Relaxed structures from a DFT study of interstitial H near the interface of SiO2 on Si0.75Ge0.25(001) strained to Si

They can include metastable forms and reference structures, such as a clean host or a free molecule. Learned potentials proposed many of the starting structures, and made any amorphous part.

A periodic cell (Ge20H7O69Si113, charge -1), relaxed in r2SCAN:
209
Lattice="10.8886 0 0 0 10.8886 0 0.5327 0.1803 30.2467" pbc="T T T"
O 2.821 8.213 0.142
O 8.33 2.726 0.236
Si 4.422 4.124 0.629
Si 1.666 7.117 0.591
Si 3.938 9.335 0.632
Si 1.296 1.292 0.7
Si 7.26 1.578 0.757
Si 9.444 3.795 0.831
Si 7.467 7.397 0.758
Si 9.159 9.12 0.751
Si 2.829 5.431 1.832
Si 5.593 8.224 1.935
Si 2.836 0.058 1.97
Si 5.699 2.785 2.05
Si 8.333 5.542 1.965
Si 0.113 8.221 1.967
Si 8.309 10.87 2.093
Si 0.056 2.623 2.162
Si 4.231 1.422 3.318
Si 1.515 4.089 3.3
Si 4.219 6.794 3.252
Si 1.485 9.574 3.346
Si 7.015 4.169 3.396
Si 9.716 6.823 3.37
Si 6.866 9.572 3.4
Si 9.631 1.3 3.518
Si 2.895 2.787 4.693
Ge 0.162 5.431 4.75
Ge 5.552 5.471 4.74
Si 2.891 8.194 4.652
Si 8.316 8.21 4.7
Ge 5.528 0.046 4.783
Si 8.332 2.78 4.78
Ge 0.148 10.85 4.843
Ge 1.553 1.43 6.144
Si 4.206 4.1 6.147
Ge 1.555 6.855 6.124
Ge 6.968 6.866 6.138
Si 4.178 9.525 6.137
Ge 6.95 1.432 6.173
Si 9.688 4.086 6.176
Si 9.628 9.501 6.181
Si 5.567 2.784 7.542
Si 2.89 5.469 7.534
Si 8.332 5.462 7.516
Si 0.136 8.182 7.522
Si 5.573 8.223 7.523
Si 2.881 10.912 7.527
Si 8.316 10.908 7.541
Si 0.159 2.757 7.552
Si 4.228 1.406 8.887
Si 9.67 1.395 8.897
Si 1.54 4.1 8.901
Si 6.974 4.111 8.883
Si 9.675 6.827 8.883
Si 4.228 6.857 8.893
Si 1.5 9.558 8.862
Si 6.946 9.559 8.901
Si 2.877 8.249 10.235
Si 8.327 8.197 10.239
Si 2.914 2.767 10.276
Si 8.332 2.77 10.263
Ge 11.029 5.447 10.274
Ge 5.601 5.47 10.273
Ge 5.583 10.941 10.296
Ge 11.022 10.891 10.284
Ge 1.541 6.87 11.644
Ge 1.554 1.395 11.676
Ge 6.984 1.44 11.726
Si 4.265 4.1 11.686
Si 9.665 4.09 11.681
Ge 6.993 6.855 11.699
Si 9.635 9.516 11.663
Si 4.188 9.588 11.669
Si 11.062 2.771 13.021
Si 2.944 5.511 13.002
Si 10.974 8.156 13.025
Si 5.579 8.269 12.999
Si 5.593 2.796 13.142
Si 8.339 5.438 13.093
Si 2.885 10.92 13.122
Si 8.335 10.88 13.061
Si 1.594 4.145 14.292
Si 9.743 1.349 14.364
Si 4.285 6.91 14.369
Si 1.452 9.479 14.363
Si 6.9 9.574 14.422
Si 4.186 1.485 14.498
Si 7.013 4.125 14.53
Si 9.652 6.82 14.468
Ge 11.098 5.419 15.745
Si 2.84 8.175 15.733
Si 8.46 2.695 15.785
Si 2.792 2.853 15.796
Ge 5.662 5.633 15.847
Si 8.232 8.184 15.784
Si 10.997 10.774 15.752
Ge 5.577 0.097 15.868
O 1.189 0.584 16.755
Si 10.255 3.606 17.006
Si 4.037 4.414 17.002
Si 1.796 6.548 17.087
Si 4.022 9.638 17.104
Si 9.377 9.718 17.076
Si 7.31 1.166 17.156
Ge 6.893 7.096 17.458
Si 1.068 2.008 17.584
O 2.946 5.503 17.613
O 8.306 10.839 17.637
H 3.138 10.532 17.89
O 4.966 3.859 18.232
H 9.805 4.081 18.331
O 1.065 7.164 18.415
O 9.945 8.916 18.397
O 6.781 1.944 18.498
O 2.359 2.339 18.564
Si 5.378 8.539 18.601
O 10.836 1.397 18.744
Si 6.239 3.357 19.07
O 7.476 4.419 19.141
Si 10.587 7.62 19.133
O 9.544 6.369 19.18
Si 7.961 5.972 19.335
H 2.28 2.226 19.516
O 5.976 9.794 19.516
O 4.736 7.505 19.727
Si 10.699 1.258 20.317
O 5.683 3.141 20.568
O 10.983 8.092 20.635
O 9.135 1.173 20.784
O 7.686 6.302 20.928
O 0.526 10.769 20.851
O 4.595 0.769 20.982
O 0.526 2.539 21.006
Si 5.57 10.368 20.978
O 3.113 2.866 21.321
Si 4.498 7.633 21.324
Si 4.624 2.318 21.453
Si 10.835 9.424 21.536
O 2.977 7.187 21.647
O 1.486 4.91 21.685
O 6.913 10.835 21.735
O 4.789 9.173 21.76
O 9.25 9.651 21.831
Si 8.487 0.19 21.896
Si 1.641 3.29 21.88
O 5.472 6.675 22.187
Si 6.97 6.101 22.365
Si 2.263 6.045 22.534
O 6.938 4.54 22.83
O 0.723 9.193 22.934
O 5.161 2.509 22.975
O 8.737 0.861 23.341
O 3.416 5.236 23.338
O 1.402 2.818 23.403
O 1.305 6.727 23.638
O 7.677 6.942 23.566
Si 6.164 3.485 23.793
H 1.886 3.25 24.115
Si 0.622 8.109 24.122
O 9.978 7.791 24.453
O 7.184 2.556 24.634
Si 8.059 1.2 24.752
O 5.305 4.345 24.868
Si 3.892 5.115 24.864
Si 8.552 7.228 24.894
O 7.127 10.824 25.197
O 1.327 8.685 25.442
O 4.033 6.571 25.539
O 2.724 4.213 25.55
O 8.735 5.833 25.719
O 9.275 1.463 25.787
O 7.902 8.358 25.872
O 5.389 8.845 25.97
H 2.833 10.614 26.081
Si 6.844 9.553 26.165
O 0.74 2.708 26.42
Si 4.493 7.663 26.643
Si 2.108 9.46 26.623
Si 10.129 2.264 26.893
Si 2.024 3.582 26.862
O 9.338 3.646 27.225
Si 8.965 5.229 27.204
O 3.177 8.388 27.252
O 3.119 2.636 27.579
O 5.298 4.167 27.639
O 1.05 9.991 27.731
O 6.917 10.16 27.675
O 1.633 4.81 27.825
O 5.346 6.847 27.765
O 10.183 6.064 27.906
O 5.383 1.461 27.954
O 7.59 5.427 28.024
O 10.324 1.224 28.127
Si 4.579 2.834 28.242
Si 6.01 5.472 28.317
Si 6.155 0.247 28.721
Si 0.574 5.567 28.781
Si 11.018 10.795 28.791
O 9.922 9.771 29.416
O 1.372 6.772 29.505
O 5.086 10.233 29.536
H 7.723 7.346 29.567
O 7.225 0.954 29.696
O 4.441 3.13 29.83
O 10.904 4.49 29.837
O 5.778 5.38 29.924
H 2.358 2.432 29.974
O 0.999 0.358 30.071

A periodic cell (Ge20H7O69Si113, charge +1), relaxed in r2SCAN:
209
Lattice="10.8886 0 0 0 10.8886 0 0.5327 0.1803 30.2467" pbc="T T T"
O 8.332 2.709 0.245
O 2.82 8.195 0.155
Si 4.401 4.113 0.633
Si 1.661 7.099 0.592
Si 3.938 9.318 0.63
Si 1.284 1.275 0.706
Si 9.144 9.101 0.745
Si 7.253 1.566 0.754
Si 9.449 3.778 0.829
Si 7.455 7.376 0.757
Si 2.816 5.416 1.846
Si 5.586 8.203 1.94
Si 2.831 0.04 1.969
Si 5.687 2.769 2.047
Si 8.328 5.524 1.961
Si 0.1 8.203 1.962
Si 8.295 10.851 2.089
Si 0.054 2.609 2.173
Si 4.221 1.404 3.32
Si 1.507 4.071 3.315
Si 4.21 6.776 3.255
Si 1.476 9.553 3.339
Si 7.006 4.15 3.39
Si 9.707 6.806 3.37
Si 6.858 9.552 3.403
Si 9.619 1.278 3.512
Si 2.879 8.174 4.648
Si 2.885 2.762 4.705
Ge 5.543 5.448 4.737
Si 8.306 8.189 4.703
Si 8.32 2.758 4.773
Ge 0.147 5.412 4.754
Ge 0.131 10.823 4.835
Ge 5.516 10.913 4.783
Ge 1.529 1.397 6.144
Si 4.201 4.08 6.149
Ge 1.545 6.835 6.123
Ge 6.954 6.842 6.138
Si 4.164 9.502 6.135
Ge 6.94 1.411 6.168
Si 9.671 4.062 6.174
Si 9.62 9.479 6.184
Si 5.56 2.76 7.542
Si 2.881 5.449 7.533
Si 8.314 5.435 7.515
Si 5.556 8.197 7.521
Si 11.016 8.156 7.524
Si 2.855 10.875 7.526
Si 8.304 10.889 7.537
Si 0.139 2.73 7.551
Si 4.198 1.384 8.863
Si 9.651 1.373 8.907
Si 1.527 4.074 8.889
Si 6.96 4.087 8.892
Si 4.216 6.833 8.901
Si 9.664 6.796 8.876
Si 1.49 9.514 8.882
Si 6.931 9.537 8.888
Si 8.311 8.168 10.217
Si 2.897 2.742 10.264
Si 8.316 2.753 10.282
Ge 5.585 5.444 10.283
Ge 11.02 5.413 10.267
Si 2.865 8.201 10.269
Ge 5.539 10.914 10.26
Ge 11.006 10.861 10.287
Si 9.611 9.481 11.644
Ge 1.549 1.37 11.669
Ge 6.91 1.42 11.69
Si 4.23 4.074 11.688
Si 9.671 4.071 11.695
Ge 1.524 6.802 11.678
Ge 6.99 6.834 11.689
Si 4.186 9.566 11.671
Si 11.047 2.712 13.033
Si 10.956 8.124 13.017
Si 5.574 8.24 12.994
Si 8.236 10.831 12.983
Si 5.564 2.799 13.149
Si 2.929 5.438 13.071
Si 8.353 5.439 13.088
Si 2.873 10.898 13.119
Si 9.623 1.292 14.248
Si 1.45 9.441 14.335
Si 1.536 4.067 14.399
Si 4.284 6.894 14.373
Si 6.898 9.532 14.425
Si 4.235 1.389 14.527
Si 7.003 4.141 14.501
Si 9.656 6.815 14.491
Si 10.941 10.791 15.589
Si 8.389 2.65 15.706
Si 2.83 8.158 15.72
Si 3.096 2.997 15.829
Ge 11.101 5.437 15.819
Ge 5.82 5.777 15.834
Si 8.302 8.244 15.803
Ge 5.607 10.913 15.916
O 1.085 1.007 16.288
Si 10.046 3.683 17.004
Si 4.251 4.627 17.039
Si 1.827 6.573 17.135
Si 3.969 9.627 17.105
Si 9.463 9.776 17.101
Si 7.323 1.161 17.162
Si 0.692 2.016 17.481
Ge 6.957 7.228 17.51
O 2.328 2.553 17.561
O 3.01 5.538 17.643
O 8.402 10.914 17.661
H 3.024 10.559 17.784
H 2.694 3.019 18.331
O 4.963 3.896 18.318
H 9.629 4.024 18.374
O 10.039 8.968 18.407
O 6.824 2.015 18.46
O 1.121 7.183 18.466
Si 5.347 8.594 18.631
O 11.133 1.178 18.772
Si 6.31 3.41 19.096
O 7.499 4.516 19.096
O 9.586 6.429 19.19
Si 10.645 7.671 19.182
Si 7.999 6.054 19.385
O 5.953 9.879 19.473
O 4.758 7.551 19.759
Si 10.888 1.243 20.381
O 5.841 3.143 20.598
O 11.043 8.146 20.671
O 9.308 1.211 20.757
O 0.684 2.627 20.828
O 4.636 0.822 20.989
O 7.737 6.324 20.971
Si 5.628 10.436 20.969
O 0.682 10.793 20.986
O 3.249 3.009 21.129
Si 4.699 2.377 21.445
Si 4.551 7.689 21.372
O 1.577 4.982 21.621
Si 10.915 9.447 21.628
O 7.014 10.929 21.61
O 3.026 7.278 21.708
Si 1.786 3.366 21.756
O 4.903 9.226 21.773
O 9.328 9.719 21.843
Si 8.576 0.264 21.873
O 5.515 6.698 22.193
Si 7.005 6.12 22.416
Si 2.317 6.091 22.55
O 6.964 4.558 22.86
O 5.151 2.571 22.982
O 0.762 9.182 23.026
O 1.569 2.785 23.238
O 8.752 0.954 23.309
O 3.46 5.259 23.336
O 1.32 6.707 23.649
O 7.699 6.969 23.602
Si 6.174 3.513 23.829
H 1.971 3.206 24.007
Si 0.647 8.072 24.196
O 10.001 7.756 24.49
Si 8.066 1.206 24.747
O 7.17 2.551 24.652
O 5.321 4.378 24.895
Si 3.894 5.126 24.883
Si 8.568 7.222 24.948
O 7.16 10.797 25.142
O 2.72 4.196 25.517
O 1.352 8.614 25.522
O 4.006 6.578 25.565
O 9.278 1.45 25.784
O 8.716 5.816 25.751
O 7.935 8.367 25.909
O 5.416 8.827 25.942
H 2.813 10.604 26.077
Si 6.858 9.556 26.153
O 0.735 2.692 26.381
Si 4.518 7.667 26.655
Si 2.131 9.449 26.669
Si 2.012 3.573 26.834
Si 10.136 2.247 26.891
O 9.347 3.626 27.235
Si 8.958 5.204 27.234
O 3.233 8.415 27.298
O 3.099 2.635 27.569
O 6.906 10.191 27.647
O 5.274 4.165 27.65
O 1.609 4.804 27.79
O 5.382 6.843 27.76
O 1.077 9.976 27.778
O 10.167 6.052 27.934
O 5.355 1.459 27.969
O 10.342 1.208 28.122
O 7.587 5.379 28.061
Si 4.551 2.833 28.248
Si 6.004 5.458 28.33
Si 6.143 0.248 28.718
Si 0.573 5.548 28.779
Si 11.012 10.779 28.807
O 9.905 9.755 29.413
O 1.383 6.746 29.504
O 5.097 10.211 29.54
H 7.704 7.325 29.568
O 7.218 0.951 29.692
O 4.405 3.128 29.837
O 10.922 4.466 29.844
O 5.752 5.377 29.937
H 2.337 2.398 29.96
O 0.954 0.339 30.116

A periodic cell (Ge20H7O69Si113, charge +1), relaxed in r2SCAN:
209
Lattice="10.8886 0 0 0 10.8886 0 0.5327 0.1803 30.2467" pbc="T T T"
O 2.824 8.198 0.162
O 8.339 2.709 0.253
Si 4.407 4.118 0.633
Si 1.667 7.102 0.6
Si 3.941 9.322 0.637
Si 1.29 1.279 0.712
Si 9.149 9.104 0.742
Si 7.258 1.569 0.765
Si 9.454 3.779 0.837
Si 7.459 7.378 0.757
Si 2.82 5.415 1.849
Si 5.589 8.201 1.944
Si 2.83 0.039 1.977
Si 8.328 5.524 1.965
Si 0.1 8.203 1.965
Si 5.686 2.771 2.05
Si 8.298 10.848 2.093
Si 0.056 2.607 2.181
Si 4.222 1.404 3.325
Si 1.51 4.07 3.32
Si 4.211 6.772 3.261
Si 1.473 9.551 3.344
Si 7.004 4.149 3.395
Si 9.707 6.804 3.374
Si 6.86 9.549 3.407
Si 9.62 1.274 3.517
Si 2.883 2.758 4.711
Ge 5.539 5.44 4.746
Si 2.875 8.169 4.651
Si 8.303 8.184 4.708
Si 8.315 2.752 4.775
Ge 0.145 5.408 4.757
Ge 0.127 10.814 4.842
Ge 5.513 10.908 4.786
Ge 1.525 1.39 6.146
Ge 1.541 6.831 6.127
Ge 6.951 6.835 6.142
Si 4.159 9.496 6.135
Ge 6.936 1.405 6.172
Si 4.197 4.07 6.163
Si 9.667 4.054 6.173
Si 9.613 9.47 6.192
Si 11.017 2.717 7.55
Si 2.871 5.444 7.539
Si 8.308 5.422 7.516
Si 11.008 8.146 7.532
Si 5.547 8.188 7.52
Si 2.847 10.865 7.527
Si 8.294 10.88 7.544
Si 5.554 2.744 7.555
Si 4.187 1.362 8.875
Si 9.642 1.362 8.912
Si 1.514 4.061 8.884
Si 6.958 4.076 8.898
Si 4.21 6.828 8.906
Si 9.654 6.78 8.88
Si 1.48 9.509 8.886
Si 6.916 9.525 8.89
Si 8.296 8.155 10.212
Si 2.882 2.733 10.258
Si 8.303 2.734 10.29
Ge 5.579 5.433 10.284
Ge 11.002 5.386 10.27
Si 2.85 8.194 10.271
Ge 5.519 10.881 10.278
Ge 10.997 10.855 10.294
Si 9.594 9.463 11.636
Ge 1.536 1.374 11.671
Ge 6.89 1.399 11.693
Si 9.66 4.043 11.709
Si 4.221 4.062 11.678
Ge 1.516 6.78 11.662
Ge 6.98 6.825 11.696
Si 4.157 9.541 11.705
Si 10.936 8.087 12.988
Si 5.559 8.201 13.027
Si 8.218 10.807 12.978
Si 11.051 2.707 13.061
Si 5.522 2.764 13.142
Si 2.911 5.414 13.056
Si 8.346 5.433 13.093
Si 2.855 10.918 13.132
Si 9.6 1.271 14.238
Si 1.409 9.434 14.276
Si 1.568 4.066 14.418
Si 4.237 6.844 14.419
Si 6.865 9.529 14.436
Si 6.99 4.083 14.483
Si 9.665 6.787 14.502
Si 4.188 1.427 14.573
Si 10.839 10.685 15.557
Si 8.38 2.63 15.694
Si 2.8 8.205 15.678
Ge 11.118 5.418 15.839
Ge 5.945 5.81 15.811
Si 8.223 8.161 15.783
Ge 5.58 10.93 15.922
Si 3.044 3.002 15.958
O 1.003 0.783 16.329
Si 10.068 3.615 16.961
Si 1.836 6.65 17.107
Si 3.962 9.621 17.098
Si 9.361 9.717 17.104
Si 7.296 1.177 17.169
Si 0.724 1.939 17.423
O 2.231 2.551 17.387
O 3.154 5.794 17.59
Ge 6.957 7.144 17.592
O 8.347 10.895 17.652
Si 3.823 4.31 17.766
H 3.04 10.533 17.83
O 5.475 4.31 17.933
H 9.644 3.973 18.325
O 1.139 7.281 18.431
O 9.969 8.963 18.422
O 6.839 2.066 18.471
Si 5.331 8.565 18.624
O 11.136 1.206 18.777
Si 6.419 3.525 19.034
H 3.361 3.815 19.059
O 9.669 6.438 19.247
Si 10.678 7.719 19.195
O 7.705 4.474 19.309
O 5.967 9.856 19.43
Si 8.105 6.048 19.476
O 4.76 7.542 19.774
Si 10.874 1.286 20.37
O 5.571 3.338 20.377
O 9.286 1.204 20.727
O 11.111 8.215 20.662
O 4.705 0.884 20.854
O 0.6 2.686 20.857
Si 5.639 10.462 20.91
O 7.779 6.446 21.016
O 0.69 10.861 21.021
Si 4.677 2.419 21.373
O 3.159 2.911 21.361
Si 4.55 7.732 21.382
O 1.589 5.022 21.59
Si 10.948 9.497 21.639
O 7.025 10.898 21.583
O 3.032 7.312 21.722
O 4.865 9.289 21.728
Si 1.685 3.401 21.815
O 9.352 9.72 21.841
Si 8.581 0.256 21.854
O 5.534 6.776 22.222
Si 7.024 6.2 22.444
Si 2.322 6.111 22.542
O 5.331 2.562 22.841
O 7.003 4.624 22.837
O 0.785 9.211 23.04
O 8.751 0.946 23.291
O 1.303 2.949 23.312
O 3.464 5.272 23.323
O 1.33 6.724 23.648
O 7.7 7.028 23.65
Si 6.237 3.53 23.774
H 1.784 3.302 24.069
Si 0.67 8.092 24.201
O 10.026 7.776 24.509
O 7.228 2.59 24.63
Si 8.092 1.223 24.733
O 5.32 4.333 24.837
Si 3.916 5.121 24.861
Si 8.594 7.258 24.981
O 7.173 10.831 25.158
O 2.736 4.22 25.523
O 4.071 6.569 25.549
O 1.384 8.627 25.524
O 9.313 1.456 25.762
O 8.727 5.842 25.77
O 7.981 8.408 25.946
O 5.451 8.833 25.936
H 2.847 10.61 26.103
Si 6.882 9.581 26.163
O 0.76 2.703 26.378
Si 4.559 7.665 26.643
Si 2.164 9.447 26.678
Si 2.034 3.585 26.836
Si 10.162 2.25 26.877
O 9.369 3.627 27.226
Si 8.976 5.204 27.241
O 3.267 8.402 27.288
O 3.119 2.64 27.563
O 5.291 4.174 27.643
O 6.913 10.202 27.663
O 1.628 4.804 27.806
O 5.421 6.849 27.756
O 1.108 9.965 27.793
O 10.184 6.05 27.943
O 5.369 1.467 27.972
O 10.366 1.202 28.104
O 7.61 5.364 28.079
Si 4.568 2.842 28.244
Si 6.026 5.46 28.333
Si 6.147 0.257 28.728
Si 0.588 5.547 28.79
Si 11.031 10.778 28.804
O 9.918 9.758 29.411
O 1.393 6.748 29.512
O 5.097 10.223 29.55
H 7.705 7.326 29.57
O 7.221 0.956 29.705
O 4.415 3.137 29.832
O 10.933 4.467 29.856
O 5.759 5.382 29.938
H 2.351 2.405 29.974
O 0.96 0.347 30.117

A periodic cell (Ge20H7O69Si113, charge +1), relaxed in r2SCAN:
209
Lattice="10.8886 0 0 0 10.8886 0 0.5327 0.1803 30.2467" pbc="T T T"
O 2.822 8.19 0.169
O 8.334 2.707 0.25
Si 4.394 4.116 0.632
Si 1.665 7.094 0.607
Si 1.284 1.271 0.705
Si 9.148 9.106 0.736
Si 3.931 9.318 0.652
Si 7.251 1.571 0.766
Si 9.454 3.776 0.828
Si 7.458 7.378 0.755
Si 2.818 5.411 1.86
Si 5.589 8.197 1.947
Si 2.818 0.032 1.985
Si 5.678 2.77 2.05
Si 8.327 5.521 1.959
Si 0.097 8.202 1.965
Si 8.296 10.847 2.092
Si 0.053 2.601 2.174
Si 4.218 1.396 3.323
Si 1.506 4.059 3.32
Si 4.216 6.765 3.269
Si 7.004 4.146 3.392
Si 9.705 6.8 3.37
Si 1.47 9.544 3.355
Si 6.863 9.544 3.407
Si 9.623 1.27 3.518
Si 2.881 2.747 4.71
Si 2.88 8.162 4.657
Si 8.308 8.179 4.71
Si 8.317 2.748 4.772
Ge 0.144 5.402 4.753
Ge 5.546 5.433 4.756
Ge 5.515 10.902 4.784
Ge 0.132 10.817 4.853
Ge 1.544 6.817 6.125
Si 4.169 9.488 6.14
Ge 1.536 1.388 6.167
Ge 6.941 1.396 6.168
Si 4.197 4.051 6.159
Si 9.668 4.052 6.171
Ge 6.961 6.832 6.15
Si 9.622 9.464 6.194
Si 2.878 5.427 7.532
Si 8.319 5.419 7.525
Si 11.018 8.136 7.532
Si 5.56 8.186 7.532
Si 2.865 10.854 7.541
Si 8.3 10.873 7.541
Si 5.552 2.722 7.553
Si 11.02 2.729 7.558
Si 4.22 1.329 8.903
Si 9.644 1.363 8.902
Si 1.52 4.07 8.902
Si 6.942 4.07 8.88
Si 4.216 6.806 8.895
Si 9.671 6.779 8.893
Si 1.5 9.488 8.889
Si 6.941 9.52 8.905
Si 2.892 2.714 10.246
Si 8.313 8.146 10.233
Si 8.284 2.733 10.261
Ge 5.581 5.428 10.282
Ge 11.037 5.426 10.306
Si 2.876 8.163 10.275
Ge 5.561 10.849 10.334
Ge 11.002 10.841 10.266
Ge 1.558 1.327 11.643
Si 9.623 4.067 11.649
Si 9.622 9.471 11.642
Ge 6.931 1.406 11.733
Si 4.206 4.057 11.66
Ge 1.547 6.825 11.743
Ge 6.976 6.819 11.702
Si 4.221 9.432 11.732
Si 11.001 2.691 12.924
Si 8.273 10.797 13.015
Si 5.517 2.792 13.125
Si 2.947 5.403 13.096
Si 8.344 5.443 13.078
Si 10.985 8.199 13.07
Si 2.903 10.831 13.072
Si 5.58 8.096 13.154
Si 9.707 1.266 14.245
Si 1.452 4.037 14.272
Si 6.973 4.111 14.449
Si 1.52 9.49 14.438
Si 4.213 1.328 14.469
Si 9.657 6.85 14.458
Si 6.912 9.528 14.468
Si 4.308 6.672 14.592
Si 8.313 2.575 15.55
Si 11.131 0.109 15.716
Si 2.6 2.548 15.661
Ge 11.061 5.419 15.726
Si 2.857 8.083 15.771
Si 8.399 8.317 15.821
Ge 5.584 10.918 15.942
Ge 5.964 5.531 16.156
O 1.249 1.463 16.433
Si 9.784 3.775 16.823
Si 1.785 6.484 17.108
Si 3.986 9.584 17.132
Si 7.316 1.205 17.154
Si 9.563 9.893 17.151
O 5.613 4.296 17.505
O 2.918 5.357 17.532
Ge 7.067 7.269 17.541
O 8.407 10.957 17.646
Si 0.422 2.339 17.714
Si 2.967 3.725 17.686
H 3.002 10.505 17.783
H 9.211 4.308 18.056
O 6.918 2.162 18.418
O 1.545 3.275 18.378
O 1.144 7.156 18.44
O 10.124 9.03 18.423
H 3.918 3.155 18.603
Si 5.412 8.588 18.634
O 10.833 1.229 18.775
Si 6.377 3.659 18.803
Si 10.718 7.713 19.191
O 7.589 4.628 19.308
O 9.647 6.495 19.26
Si 8.06 6.18 19.476
O 6.054 9.864 19.46
O 4.814 7.543 19.752
O 5.438 3.474 20.106
Si 10.709 1.268 20.409
O 4.756 0.968 20.698
O 11.157 8.187 20.664
O 9.139 1.166 20.807
O 0.468 2.642 20.918
Si 5.595 10.497 20.894
O 7.754 6.586 21.02
O 0.585 10.841 20.965
O 3.09 2.924 21.146
Si 4.644 2.523 21.154
Si 4.502 7.769 21.34
O 1.521 4.99 21.598
O 3 7.265 21.629
O 4.686 9.363 21.629
Si 10.895 9.468 21.614
O 6.923 10.833 21.734
Si 1.652 3.362 21.757
O 9.284 9.63 21.776
Si 8.499 0.155 21.914
O 5.513 6.914 22.258
Si 7.001 6.308 22.44
Si 2.287 6.1 22.5
O 5.297 2.701 22.62
O 6.976 4.723 22.791
O 0.724 9.245 23.028
O 1.433 2.856 23.269
O 3.442 5.284 23.288
O 8.783 0.767 23.367
Si 6.204 3.569 23.641
O 1.321 6.759 23.604
O 7.693 7.09 23.668
H 1.902 3.263 24.006
Si 0.662 8.116 24.183
O 7.195 2.568 24.428
O 10.035 7.782 24.546
Si 8.04 1.217 24.722
O 5.286 4.287 24.768
Si 3.9 5.109 24.822
Si 8.586 7.297 25
O 7.08 10.879 25.206
O 2.715 4.215 25.49
O 4.077 6.542 25.536
O 1.414 8.662 25.48
O 9.221 1.525 25.777
O 8.698 5.88 25.794
O 5.433 8.819 25.936
O 7.981 8.464 25.951
H 2.877 10.62 26.142
Si 6.844 9.597 26.18
O 0.731 2.703 26.36
Si 4.542 7.646 26.634
Si 2.167 9.451 26.672
Si 2.007 3.591 26.807
Si 10.13 2.272 26.875
O 9.373 3.663 27.245
Si 8.963 5.235 27.258
O 3.245 8.376 27.278
O 3.096 2.66 27.549
O 5.285 4.173 27.634
O 6.876 10.19 27.689
O 1.595 4.817 27.768
O 5.404 6.845 27.756
O 1.088 9.959 27.771
O 5.341 1.469 27.974
O 10.167 6.082 27.968
O 10.344 1.2 28.081
O 7.597 5.372 28.098
Si 4.545 2.85 28.235
Si 6.01 5.459 28.335
Si 6.119 0.265 28.741
Si 0.579 5.55 28.784
Si 11.018 10.78 28.784
O 9.911 9.762 29.406
O 1.401 6.734 29.517
H 7.699 7.329 29.569
O 5.069 10.24 29.57
O 7.201 0.965 29.708
O 4.394 3.147 29.824
O 10.934 4.459 29.845
O 5.741 5.383 29.939
H 2.359 2.4 29.979
O 0.957 0.353 30.091
